Relaxed structures: Fd-3m SrPd2(110) on I-42d CuBSe2(101)

2 cells of SrPd2(110) on 3 of CuBSe2(101), with [1-12] along [1-3-1]; the film is strained by +1.0% and −0.8% in the plane and +0.0% along its normal. The learned potential PET-MAD placed the film on the substrate, for up to three pairs of terminations. DFT then relaxed up to 6 Å on each side of the interface, with the rest of the substrate held and the rest of the film rigid, and the same atoms of each slab alone.

The interface (24 B, 24 Cu, 40 Pd, 48 Se and 20 Sr atoms), relaxed in r2SCAN+rVV10:
156
Lattice="7.91 5.4954 0 -7.91 5.4954 0 0 0 44.8" pbc="T T F"
Se -3.991 6.02 6.898
Se 1.282 6.02 6.898
Se 6.555 6.02 6.898
Se -1.547 3.812 7.596
Se 3.727 3.812 7.596
Se 1.09 9.307 7.596
B -2.347 1.992 7.782
B -4.984 7.487 7.782
B 0.29 7.487 7.782
B -2.644 5.412 8.316
B 2.629 5.412 8.316
B -0.008 10.907 8.316
Se 1.237 1.632 8.711
Se -1.399 7.128 8.711
Se 3.874 7.128 8.711
Cu -0.058 3.471 9.444
Cu -2.695 8.966 9.444
Cu 2.579 8.966 9.444
Se -3.705 5.069 10.07
Se 1.568 5.069 10.07
Se 6.841 5.069 10.07
Cu -5.27 6.785 10.603
Cu 0.004 6.785 10.603
Cu 5.277 6.785 10.603
Se -1.321 3.096 11.419
Se 3.953 3.096 11.419
Se 1.316 8.592 11.419
B -2.639 4.658 11.795
B 2.634 4.658 11.795
B -0.002 10.153 11.795
Se 1.075 0.86 12.363
Se -1.562 6.356 12.363
Se 3.712 6.356 12.363
B 0 2.55 12.941
B -2.637 8.046 12.941
B 2.637 8.046 12.941
Se -3.955 4.124 13.306
Se 1.318 4.124 13.306
Se -1.318 9.619 13.306
Cu -5.273 5.931 14.098
Cu 0 5.931 14.098
Cu 5.273 5.931 14.098
Se -1.075 2.125 14.676
Se -3.712 7.621 14.676
Se 1.562 7.621 14.676
Cu -2.637 3.815 15.254
Cu 2.637 3.815 15.254
Cu 0 9.311 15.254
Se -6.592 5.622 16.046
Se -1.318 5.622 16.046
Se 3.955 5.622 16.046
B 0 1.7 16.411
B -2.637 7.196 16.411
B 2.637 7.196 16.411
Se -4.198 3.39 16.989
Se 1.075 3.39 16.989
Se -1.562 8.886 16.989
B -5.273 5.08 17.567
B 0 5.08 17.567
B 5.273 5.08 17.567
Se -1.318 1.158 17.932
Se -3.955 6.654 17.932
Se 1.318 6.654 17.932
Cu -2.637 2.965 18.724
Cu 2.637 2.965 18.724
Cu 0 8.461 18.724
Se -6.37 4.667 19.302
Se -1.096 4.655 19.303
Se 4.199 4.66 19.313
Cu -0.067 0.816 19.918
Cu -2.682 6.315 19.912
Cu 2.566 6.278 19.916
Se 1.28 2.651 20.602
Se -1.336 8.139 20.578
Se 3.88 8.127 20.583
B -5.316 4.212 21.048
B -0.032 4.19 21.03
B 5.288 4.202 21.034
Se -4.251 5.89 21.643
Se 1.008 5.883 21.65
Se 6.339 5.883 21.684
B -2.774 2.078 22.098
B 2.591 2.18 22.099
B -0.078 7.662 22.112
Se -1.415 3.624 22.525
Se 4.063 3.548 22.576
Se 1.283 9.192 22.592
Cu 2.805 5.43 23.029
Cu -2.525 5.535 23.292
Cu -0.072 0.148 23.65
Se 1.695 1.884 23.919
Se 4.122 7.206 23.852
Se -0.969 7.261 23.885
Cu -0.606 2.524 24.446
Cu -4.648 5.566 24.355
Cu -1.162 9.367 24.921
Pd 5.729 6.277 25.436
Pd 1.387 9.602 25.369
Sr 1.527 6.698 25.54
Pd 1.316 3.743 25.579
Pd -2.664 6.519 25.688
Sr -3.41 3.581 26.447
Sr 4.218 3.951 26.603
Sr -5.59 6.552 26.925
Pd -0.57 2.377 27.019
Pd -0.65 5.128 26.955
Pd -0.71 7.952 27.031
Pd -0.486 10.644 27.055
Pd 1.539 9.233 28.128
Pd 5.348 6.486 28.23
Pd 1.427 3.816 28.252
Pd -2.661 6.492 28.308
Sr 0.596 6.529 29.401
Pd 3.343 2.396 29.637
Sr -1.623 3.82 29.559
Pd -4.567 5.127 29.626
Pd 3.403 5.135 29.606
Pd 3.414 7.889 29.588
Sr -1.626 9.218 29.574
Sr 0.392 1.015 29.686
Pd 1.393 3.764 30.979
Pd -2.562 6.512 30.979
Pd 5.348 6.512 30.979
Pd 1.393 9.259 30.979
Pd -0.583 2.389 32.363
Sr -3.549 3.764 32.364
Sr 4.361 3.764 32.364
Pd -0.585 5.138 32.364
Pd 7.325 5.138 32.364
Sr -5.529 6.511 32.364
Sr 2.381 6.511 32.364
Pd -0.583 7.884 32.363
Pd 1.431 3.764 33.736
Pd -2.599 6.512 33.736
Pd 5.311 6.512 33.736
Pd 1.431 9.26 33.736
Sr 0.417 1.017 35.031
Sr -1.588 3.765 35.031
Sr 0.417 6.512 35.031
Sr -1.588 9.26 35.031
Pd 3.371 2.393 35.168
Pd -4.538 5.14 35.168
Pd 3.372 5.14 35.168
Pd 3.371 7.889 35.168
Pd 1.512 3.765 36.588
Pd -2.675 6.513 36.582
Pd 5.235 6.513 36.582
Pd 1.512 9.26 36.588
Pd -0.584 2.392 37.595
Pd -0.583 5.138 37.595
Pd 7.327 5.138 37.595
Pd -0.584 7.888 37.595
Sr -3.243 3.768 38.004
Sr 4.667 3.768 38.004
Sr -5.839 6.516 38.006
Sr 2.071 6.516 38.006

The strained slab of Fd-3m SrPd2(110) alone (40 Pd and 20 Sr atoms), relaxed in r2SCAN+rVV10:
60
Lattice="7.91 5.4954 0 -7.91 5.4954 0 0 0 25.6" pbc="T T F"
Pd 1.309 3.769 6.607
Pd -2.568 6.517 6.607
Pd 5.342 6.518 6.607
Pd 1.309 9.265 6.607
Sr -3.433 3.77 7.5
Sr 4.478 3.77 7.498
Sr -5.737 6.517 7.497
Sr 2.172 6.517 7.497
Pd -0.629 2.396 7.979
Pd -0.629 5.143 7.979
Pd 7.281 5.144 7.979
Pd -0.629 7.891 7.979
Pd 1.409 3.77 9.238
Pd -2.667 6.517 9.238
Pd 5.243 6.517 9.237
Pd 1.409 9.265 9.238
Sr 0.405 1.022 10.552
Pd 3.326 2.396 10.573
Sr -1.662 3.77 10.553
Pd -4.584 5.143 10.573
Pd 3.326 5.143 10.573
Sr 0.405 6.517 10.552
Pd 3.326 7.891 10.573
Sr -1.663 9.265 10.552
Pd 1.349 3.769 11.952
Pd -2.606 6.517 11.952
Pd 5.303 6.517 11.952
Pd 1.349 9.265 11.952
Pd -0.627 2.394 13.336
Sr -3.594 3.769 13.337
Sr 4.316 3.769 13.337
Pd -0.629 5.144 13.337
Pd 7.281 5.144 13.337
Sr -5.573 6.516 13.337
Sr 2.337 6.516 13.337
Pd -0.627 7.889 13.336
Pd 1.387 3.769 14.71
Pd -2.643 6.517 14.709
Pd 5.267 6.517 14.709
Pd 1.387 9.265 14.71
Sr 0.373 1.022 16.004
Sr -1.633 3.77 16.004
Sr 0.373 6.517 16.004
Sr -1.633 9.265 16.004
Pd 3.327 2.398 16.141
Pd -4.582 5.145 16.142
Pd 3.327 5.145 16.142
Pd 3.327 7.894 16.141
Pd 1.468 3.77 17.561
Pd -2.72 6.518 17.555
Pd 5.19 6.518 17.555
Pd 1.468 9.265 17.561
Pd -0.628 2.397 18.568
Pd -0.627 5.144 18.568
Pd 7.282 5.144 18.568
Pd -0.628 7.893 18.568
Sr -3.287 3.773 18.977
Sr 4.622 3.773 18.977
Sr -5.883 6.521 18.979
Sr 2.027 6.521 18.979

The interface (24 B, 24 Cu, 40 Pd, 48 Se and 20 Sr atoms), relaxed in r2SCAN+rVV10:
156
Lattice="7.91 5.4954 0 -7.91 5.4954 0 0 0 46.08" pbc="T T F"
Se -3.991 6.02 7.139
Se 1.282 6.02 7.139
Se 6.555 6.02 7.139
Se -1.547 3.812 7.837
Se 3.727 3.812 7.837
Se 1.09 9.307 7.837
B -2.347 1.992 8.023
B -4.984 7.487 8.023
B 0.29 7.487 8.023
B -2.644 5.412 8.557
B 2.629 5.412 8.557
B -0.008 10.907 8.557
Se 1.237 1.632 8.953
Se -1.399 7.128 8.953
Se 3.874 7.128 8.953
Cu -0.058 3.471 9.685
Cu -2.695 8.966 9.685
Cu 2.579 8.966 9.685
Se -3.705 5.069 10.311
Se 1.568 5.069 10.311
Se 6.841 5.069 10.311
Cu -5.27 6.785 10.844
Cu 0.004 6.785 10.844
Cu 5.277 6.785 10.844
Se -1.321 3.096 11.66
Se 3.953 3.096 11.66
Se 1.316 8.592 11.66
B -2.639 4.658 12.036
B 2.634 4.658 12.036
B -0.002 10.153 12.036
Se 1.075 0.86 12.604
Se -1.562 6.356 12.604
Se 3.712 6.356 12.604
B 0 2.55 13.182
B -2.637 8.046 13.182
B 2.637 8.046 13.182
Se -3.955 4.124 13.547
Se 1.318 4.124 13.547
Se -1.318 9.619 13.547
Cu -5.273 5.931 14.339
Cu 0 5.931 14.339
Cu 5.273 5.931 14.339
Se -1.075 2.125 14.917
Se -3.712 7.621 14.917
Se 1.562 7.621 14.917
Cu -2.637 3.815 15.495
Cu 2.637 3.815 15.495
Cu 0 9.311 15.495
Se -6.592 5.622 16.287
Se -1.318 5.622 16.287
Se 3.955 5.622 16.287
B 0 1.7 16.652
B -2.637 7.196 16.652
B 2.637 7.196 16.652
Se -4.198 3.39 17.23
Se 1.075 3.39 17.23
Se -1.562 8.886 17.23
B -5.273 5.08 17.809
B 0 5.08 17.809
B 5.273 5.08 17.809
Se -1.318 1.158 18.174
Se -3.955 6.654 18.174
Se 1.318 6.654 18.174
Cu -2.637 2.965 18.965
Cu 2.637 2.965 18.965
Cu 0 8.461 18.965
Se 4.17 4.643 19.546
Se -6.331 4.664 19.527
Se -1.087 4.651 19.544
Cu -0.031 0.808 20.144
Cu -2.668 6.314 20.152
Cu 2.555 6.289 20.194
Se 3.941 8.118 20.78
Se 1.31 2.646 20.868
Se -1.316 8.137 20.889
B -5.18 4.234 21.207
B 5.253 4.145 21.259
B -0.04 4.204 21.296
Se 6.232 5.873 21.849
Se 0.966 5.917 21.916
Se -4.119 5.847 21.953
B -2.718 2.162 22.32
B 2.575 2.034 22.405
B 0.003 7.74 22.425
Cu -7.413 5.755 22.597
Se 1.494 9.155 22.735
Se -1.335 3.616 22.827
Se 3.937 3.589 22.817
Cu 2.8 5.607 23.24
Se 4.264 7.332 24.115
Se 1.547 1.701 24.167
Cu -3.399 4.217 24.283
Se -0.634 7.801 24.366
Cu -2.166 6.126 24.8
Cu -3.123 8.492 24.976
Sr 6.8 5.446 25.097
Cu -1.025 3.152 25.496
Pd -4.604 6.049 25.544
Pd 3.392 5.574 25.696
Sr 2.34 8.784 26.444
Sr 0.323 5.863 26.684
Pd -2.645 4.496 26.794
Sr 2.182 2.884 26.939
Pd 5.275 7.22 26.995
Pd -2.612 7.183 27.092
Pd 5.188 4.326 27.191
Pd -0.593 3.152 28.149
Pd -0.547 8.534 28.218
Pd -4.562 5.753 28.293
Pd 3.227 5.814 28.299
Sr 6.637 5.841 29.338
Sr -3.608 2.983 29.565
Pd 1.337 4.44 29.642
Sr -1.57 5.782 29.636
Pd 1.351 7.176 29.613
Pd 1.434 9.89 29.593
Pd 1.425 1.695 29.678
Sr 4.341 3.099 29.721
Pd -0.611 3.044 30.973
Pd -4.543 5.779 31.016
Pd 3.361 5.807 31.009
Pd -0.572 8.561 30.995
Sr 0.4 0.301 32.365
Sr 2.379 3.048 32.365
Pd -2.566 4.422 32.364
Pd 5.343 4.422 32.364
Sr 0.4 5.797 32.365
Pd -2.564 7.171 32.365
Pd 5.346 7.171 32.365
Sr 2.379 8.544 32.365
Pd -0.588 3.049 33.749
Pd -4.542 5.797 33.748
Pd 3.368 5.797 33.748
Pd -0.588 8.544 33.749
Sr -3.567 3.05 35.088
Sr 4.343 3.05 35.088
Pd 1.378 4.422 35.15
Sr -1.54 5.797 35.096
Sr 6.37 5.797 35.096
Pd 1.378 9.917 35.15
Pd 1.378 1.679 35.15
Pd 1.378 7.174 35.15
Pd -4.586 5.796 36.435
Pd 3.324 5.796 36.435
Pd -0.495 3.05 36.569
Pd -0.495 8.545 36.569
Pd -2.533 4.417 37.679
Pd 5.377 4.417 37.679
Pd -2.532 7.177 37.681
Pd 5.378 7.177 37.681
Sr 0.172 0.304 38.107
Sr 2.642 3.049 38.106
Sr 0.172 5.8 38.107
Sr 2.642 8.545 38.106
Pd -4.519 5.797 39.046
Pd 3.391 5.797 39.046

The strained slab of Fd-3m SrPd2(110) alone (40 Pd and 20 Sr atoms), relaxed in r2SCAN+rVV10:
60
Lattice="7.91 5.4954 0 -7.91 5.4954 0 0 0 26.88" pbc="T T F"
Pd -4.481 5.761 6.74
Pd 3.428 5.761 6.74
Sr 0.263 0.266 7.718
Sr 2.701 3.014 7.693
Sr 0.263 5.761 7.718
Sr 2.701 8.509 7.693
Pd -2.48 4.384 8.127
Pd 5.43 4.384 8.127
Pd -2.479 7.138 8.127
Pd 5.431 7.138 8.127
Pd -0.424 3.013 9.243
Pd -0.424 8.509 9.243
Pd -4.527 5.761 9.355
Pd 3.383 5.761 9.355
Pd 1.455 1.641 10.645
Pd 1.455 4.385 10.645
Pd 1.455 7.137 10.645
Pd 1.455 9.88 10.645
Sr -3.508 3.013 10.706
Sr -1.473 5.761 10.7
Sr 6.437 5.761 10.7
Sr -3.508 8.508 10.706
Pd -0.497 3.013 12.052
Pd -4.494 5.761 12.072
Pd 3.416 5.761 12.072
Pd -0.497 8.508 12.052
Sr 2.446 3.012 13.429
Pd -2.5 4.385 13.428
Pd 5.41 4.385 13.428
Sr -7.443 5.76 13.429
Sr 0.467 5.76 13.429
Pd -2.498 7.135 13.429
Pd 5.412 7.135 13.429
Sr 2.446 8.507 13.429
Pd -0.521 3.013 14.813
Pd -4.475 5.76 14.812
Pd 3.435 5.76 14.812
Pd -0.521 8.508 14.813
Pd 1.445 1.642 16.214
Sr -3.5 3.014 16.152
Pd 1.445 4.385 16.214
Sr -1.473 5.76 16.16
Sr 6.436 5.761 16.16
Pd 1.445 7.138 16.214
Sr -3.5 8.509 16.152
Pd 1.445 9.881 16.214
Pd -4.519 5.759 17.499
Pd 3.391 5.76 17.499
Pd -0.428 3.013 17.633
Pd -0.429 8.508 17.633
Pd -2.466 4.381 18.743
Pd 5.444 4.381 18.743
Pd -2.465 7.141 18.745
Pd 5.445 7.141 18.745
Sr 0.239 0.268 19.171
Sr 2.709 3.013 19.17
Sr 0.239 5.763 19.171
Sr 2.709 8.508 19.17
Pd -4.452 5.76 20.11
Pd 3.458 5.76 20.11

The interface (24 B, 24 Cu, 40 Pd, 48 Se and 20 Sr atoms), relaxed in r2SCAN+rVV10:
156
Lattice="7.91 5.4954 0 -7.91 5.4954 0 0 0 44.8" pbc="T T F"
Se -3.991 6.02 6.602
Se 1.282 6.02 6.602
Se 6.555 6.02 6.602
Se -1.547 3.812 7.3
Se 3.727 3.812 7.3
Se 1.09 9.307 7.3
B -2.347 1.992 7.486
B -4.984 7.487 7.486
B 0.29 7.487 7.486
B -2.644 5.412 8.02
B 2.629 5.412 8.02
B -0.008 10.907 8.02
Se 1.237 1.632 8.416
Se -1.399 7.128 8.416
Se 3.874 7.128 8.416
Cu -0.058 3.471 9.148
Cu -2.695 8.966 9.148
Cu 2.579 8.966 9.148
Se -3.705 5.069 9.774
Se 1.568 5.069 9.774
Se 6.841 5.069 9.774
Cu -5.27 6.785 10.307
Cu 0.004 6.785 10.307
Cu 5.277 6.785 10.307
Se -1.321 3.096 11.123
Se 3.953 3.096 11.123
Se 1.316 8.592 11.123
B -2.639 4.658 11.499
B 2.634 4.658 11.499
B -0.002 10.153 11.499
Se 1.075 0.86 12.067
Se -1.562 6.356 12.067
Se 3.712 6.356 12.067
B 0 2.55 12.645
B -2.637 8.046 12.645
B 2.637 8.046 12.645
Se -3.955 4.124 13.01
Se 1.318 4.124 13.01
Se -1.318 9.619 13.01
Cu -5.273 5.931 13.802
Cu 0 5.931 13.802
Cu 5.273 5.931 13.802
Se -1.075 2.125 14.38
Se -3.712 7.621 14.38
Se 1.562 7.621 14.38
Cu -2.637 3.815 14.959
Cu 2.637 3.815 14.959
Cu 0 9.311 14.959
Se -6.592 5.622 15.75
Se -1.318 5.622 15.75
Se 3.955 5.622 15.75
B 0 1.7 16.115
B -2.637 7.196 16.115
B 2.637 7.196 16.115
Se -4.198 3.39 16.694
Se 1.075 3.39 16.694
Se -1.562 8.886 16.694
B -5.273 5.08 17.272
B 0 5.08 17.272
B 5.273 5.08 17.272
Se -1.318 1.158 17.637
Se -3.955 6.654 17.637
Se 1.318 6.654 17.637
Cu -2.637 2.965 18.429
Cu 2.637 2.965 18.429
Cu 0 8.461 18.429
Se -6.363 4.653 19.023
Se -1.105 4.653 19.004
Se 4.218 4.668 19.005
Cu -0.035 0.822 19.612
Cu -2.708 6.309 19.648
Cu 2.586 6.287 19.621
Se 1.305 2.658 20.325
Se -1.325 8.133 20.285
Se 3.911 8.14 20.315
B -0.03 4.179 20.721
B 5.371 4.238 20.694
B -5.324 4.2 20.795
Se 0.94 5.921 21.323
Se -4.281 5.896 21.379
Se 6.428 5.873 21.415
B -2.699 2.038 21.802
B 2.615 2.201 21.836
B -0.134 7.703 21.895
Cu 3.051 5.668 22.125
Se -1.373 3.604 22.239
Se 4.1 3.621 22.2
Se 1.228 9.214 22.333
Cu -2.457 5.607 22.732
Se -1.043 7.198 23.639
Se 4.192 7.163 23.554
Se 1.863 2.149 23.707
Cu 0.245 0.254 23.882
Cu -0.37 2.905 24.218
Sr 1.494 5.532 24.685
Cu 1.284 8.93 24.802
Cu 5.948 6.231 24.863
Sr -2.999 8.831 25.414
Sr -3.369 3.158 26.13
Sr -5.401 6.113 26.179
Pd -0.328 7.429 26.21
Pd -0.357 10.204 26.17
Pd -0.616 4.59 26.296
Pd -0.353 1.892 26.421
Pd 1.639 3.372 27.413
Pd 5.495 5.975 27.438
Pd -2.476 6.135 27.398
Pd 1.705 8.843 27.397
Sr 0.858 6.093 28.639
Pd 3.607 4.673 28.794
Pd -4.371 7.454 28.816
Sr -1.448 8.742 28.787
Sr 0.59 0.528 28.946
Sr -1.362 3.388 28.935
Pd -4.324 4.706 28.852
Pd 3.633 7.451 28.861
Pd 1.612 3.34 30.199
Pd -2.345 6.093 30.194
Pd 5.558 6.06 30.211
Pd 1.602 8.809 30.188
Pd -0.367 1.953 31.579
Sr -3.334 3.328 31.58
Sr 4.576 3.329 31.58
Pd -0.37 4.703 31.58
Sr -5.313 6.075 31.58
Sr 2.596 6.075 31.58
Pd -0.367 7.449 31.579
Pd -0.37 10.198 31.58
Pd 1.608 3.328 32.963
Pd -2.346 6.076 32.964
Pd 5.564 6.076 32.964
Pd 1.608 8.824 32.963
Sr 0.662 0.582 34.341
Sr -1.406 3.329 34.343
Pd -4.323 4.704 34.348
Pd 3.587 4.704 34.348
Sr 0.662 6.077 34.341
Pd -4.323 7.452 34.349
Pd 3.587 7.452 34.349
Sr -1.406 8.824 34.343
Pd 1.662 3.328 35.668
Pd -2.395 6.077 35.669
Pd 5.515 6.077 35.669
Pd 1.662 8.824 35.668
Pd -0.367 1.955 36.907
Pd -0.369 4.702 36.907
Pd -0.367 7.451 36.907
Pd -0.369 10.198 36.907
Sr -3.145 3.33 37.445
Sr 4.765 3.33 37.445
Sr -5.502 6.077 37.439
Sr 2.408 6.077 37.439
Pd 1.55 3.328 38.293
Pd -2.285 6.077 38.295
Pd 5.625 6.077 38.295
Pd 1.55 8.824 38.293

The strained slab of Fd-3m SrPd2(110) alone (40 Pd and 20 Sr atoms), relaxed in r2SCAN+rVV10:
60
Lattice="7.91 5.4954 0 -7.91 5.4954 0 0 0 25.6" pbc="T T F"
Sr -2.951 3.351 6.63
Sr -5.538 6.099 6.627
Sr 2.372 6.099 6.627
Sr -2.951 8.846 6.63
Pd -0.289 1.976 7.046
Pd -0.288 4.723 7.046
Pd -0.289 7.471 7.046
Pd -0.288 10.218 7.046
Pd 1.81 3.349 8.052
Pd -2.386 6.097 8.054
Pd 5.524 6.097 8.054
Pd 1.81 8.845 8.052
Pd -4.243 4.723 9.452
Pd 3.666 4.723 9.452
Pd -4.243 7.471 9.452
Pd 3.667 7.471 9.452
Sr 0.721 0.601 9.589
Sr -1.298 3.349 9.59
Sr 0.721 6.096 9.589
Sr -1.298 8.844 9.59
Pd 1.707 3.349 10.87
Pd -2.284 6.096 10.87
Pd 5.626 6.096 10.87
Pd 1.707 8.844 10.87
Pd -0.287 1.973 12.263
Sr -3.254 3.349 12.264
Sr 4.656 3.349 12.264
Pd -0.289 4.723 12.264
Sr -5.233 6.095 12.264
Sr 2.677 6.096 12.264
Pd -0.287 7.469 12.263
Pd -0.289 10.218 12.264
Pd 1.688 3.348 13.647
Pd -2.266 6.096 13.648
Pd 5.644 6.096 13.648
Pd 1.688 8.844 13.647
Sr 0.742 0.602 15.025
Sr -1.325 3.349 15.027
Pd -4.243 4.724 15.032
Pd 3.667 4.724 15.032
Sr 0.742 6.097 15.025
Pd -4.243 7.472 15.033
Pd 3.667 7.472 15.033
Sr -1.325 8.845 15.027
Pd 1.742 3.348 16.352
Pd -2.315 6.097 16.353
Pd 5.595 6.097 16.353
Pd 1.742 8.844 16.352
Pd -0.287 1.976 17.591
Pd -0.288 4.722 17.591
Pd -0.287 7.471 17.591
Pd -0.289 10.218 17.591
Sr -3.065 3.35 18.129
Sr -5.422 6.097 18.123
Sr 2.488 6.097 18.123
Sr -3.065 8.846 18.129
Pd 1.63 3.348 18.977
Pd -2.204 6.097 18.979
Pd 5.705 6.097 18.979
Pd 1.63 8.844 18.977
